Relaxed structures: Na(110) on ZrO2(210) (polar orthorhombic hafnia structure)

The metal film is strained to fit the substrate, and the learned potential PET-MAD placed it. DFT then relaxed the substrate's upper half and the film's two nearest planes, with the rest of the film rigid.

The strained film alone (36 Na atoms), relaxed in r2SCAN+rVV10:
36
Lattice="0 10.1686 0 -11.4129 0 0 0 0 30.6518" pbc="T T F"
Na -5.447 6.732 16.034
Na -6.461 0.048 16.249
Na -4.011 3.447 16.223
Na -9.268 6.874 16.241
Na -1.663 6.853 16.239
Na -10.266 0.126 16.29
Na -2.615 0.134 16.286
Na -7.842 3.452 16.282
Na -0.184 3.461 16.304
Na -6.381 5.14 19.128
Na -3.979 8.42 19.071
Na -0.135 8.476 19.144
Na -8.94 1.737 19.22
Na -5.128 1.724 19.179
Na -1.302 1.699 19.239
Na -10.177 5.11 19.195
Na -2.577 5.065 19.188
Na -7.74 8.514 19.161
Na -10.24 0.144 22.184
Na -6.436 0.144 22.184
Na -2.631 0.144 22.184
Na -7.704 3.534 22.184
Na -3.899 3.534 22.184
Na -0.095 3.534 22.184
Na -8.972 6.924 22.184
Na -5.168 6.924 22.184
Na -1.363 6.924 22.184
Na -8.972 1.839 25.16
Na -5.168 1.839 25.16
Na -1.363 1.839 25.16
Na -10.24 5.229 25.16
Na -6.436 5.229 25.16
Na -2.631 5.229 25.16
Na -7.704 8.618 25.16
Na -3.899 8.618 25.16
Na -0.095 8.618 25.16

The substrate's slab alone (64 O and 32 Zr atoms), relaxed in r2SCAN+rVV10:
96
Lattice="0 10.1686 0 -11.4129 0 0 0 0 30.6518" pbc="T T F"
O -1.14 0.905 5.537
O -6.975 1.186 5.5
O -1.14 5.989 5.537
O -6.975 6.27 5.5
Zr -5.427 0.148 6.143
Zr -5.427 5.232 6.143
O -3.834 1.357 6.307
Zr -11.19 2.089 6.309
O -3.834 6.441 6.307
Zr -11.19 7.173 6.309
O -9.582 0.937 6.485
O -3.708 3.948 6.546
O -9.582 6.022 6.485
O -3.708 9.032 6.546
O -9.53 3.463 6.622
O -9.53 8.547 6.622
Zr -7.883 2.297 6.917
O -6.193 3.498 6.891
Zr -7.883 7.381 6.917
O -6.193 8.583 6.891
Zr -2.205 0.109 7.046
Zr -2.205 5.194 7.046
O -0.918 3.475 7.254
O -0.918 8.559 7.254
O -5.745 0.954 7.963
O -0.275 0.999 8.043
Zr -4.341 2.63 7.973
O -5.745 6.038 7.963
O -0.275 6.083 8.043
Zr -4.341 7.714 7.973
Zr -9.827 4.919 8.22
Zr -9.827 10.003 8.22
O -8.247 1.211 8.626
O -8.247 6.295 8.626
O -2.832 1.285 8.72
O -2.832 6.369 8.72
O -8.144 3.771 8.846
O -8.144 8.855 8.846
O -2.765 3.809 9.026
O -2.765 8.893 9.026
Zr -1.084 2.549 9.271
O -10.61 3.28 9.332
Zr -1.084 7.633 9.271
O -10.61 8.365 9.332
Zr -6.64 0.007 9.559
O -5.507 3.253 9.575
Zr -6.64 5.091 9.559
O -5.507 8.337 9.575
O -10.098 0.754 10.287
Zr -8.906 2.48 10.34
O -10.098 5.838 10.287
Zr -8.906 7.564 10.34
Zr -2.984 0.078 10.595
O -4.902 0.753 10.562
Zr -2.984 5.163 10.595
O -4.902 5.837 10.562
O -1.333 1.314 10.899
O -1.333 6.398 10.899
O -7.379 1.206 11.067
O -7.379 6.29 11.067
O -1.276 3.873 11.183
O -1.276 8.958 11.183
O -7.277 3.732 11.284
O -7.277 8.816 11.284
Zr -5.676 2.395 11.679
Zr -5.676 7.479 11.679
O -3.824 3.588 11.843
O -3.824 8.673 11.843
O -9.779 3.515 11.924
O -9.779 8.599 11.924
Zr -11.181 0.106 11.955
Zr -11.181 5.191 11.955
O -3.202 0.995 12.627
O -3.202 6.079 12.627
Zr -1.909 2.693 12.857
Zr -1.909 7.777 12.857
O -9.332 0.975 12.969
Zr -7.628 4.842 12.971
O -9.332 6.059 12.969
Zr -7.628 9.926 12.971
O -5.994 0.941 13.276
O -5.994 6.026 13.276
O -0.407 1.435 13.368
O -5.928 3.501 13.414
O -0.407 6.52 13.368
O -5.928 8.585 13.414
O -0.264 3.927 13.601
Zr -4.329 4.671 13.564
O -0.264 9.012 13.601
Zr -4.329 9.755 13.564
Zr -10.089 2.708 13.743
Zr -10.089 7.792 13.743
O -2.96 3.502 14.357
O -8.55 3.749 14.394
O -2.96 8.586 14.357
O -8.55 8.834 14.394

The strained film alone (36 Na atoms), relaxed in r2SCAN+rVV10:
36
Lattice="0 10.1686 0 -11.4129 0 0 0 0 30.6518" pbc="T T F"
Na -10.527 0.245 16.683
Na -6.723 0.245 16.683
Na -2.919 0.245 16.683
Na -7.991 3.635 16.683
Na -4.187 3.635 16.683
Na -0.383 3.635 16.683
Na -9.259 7.024 16.683
Na -5.455 7.024 16.683
Na -1.651 7.024 16.683
Na -9.26 1.938 19.617
Na -5.456 1.938 19.617
Na -1.652 1.938 19.617
Na -10.528 5.328 19.617
Na -6.724 5.328 19.617
Na -2.92 5.328 19.617
Na -7.992 8.717 19.617
Na -4.188 8.717 19.617
Na -0.384 8.717 19.617
Na -10.528 0.245 22.6
Na -6.724 0.245 22.6
Na -2.919 0.245 22.6
Na -7.992 3.634 22.6
Na -4.188 3.634 22.6
Na -0.383 3.634 22.6
Na -9.26 7.024 22.6
Na -5.456 7.024 22.6
Na -1.651 7.024 22.6
Na -9.26 1.94 25.577
Na -5.456 1.94 25.577
Na -1.651 1.94 25.577
Na -10.528 5.329 25.577
Na -6.724 5.329 25.577
Na -2.919 5.329 25.577
Na -7.992 8.719 25.577
Na -4.188 8.719 25.577
Na -0.383 8.719 25.577
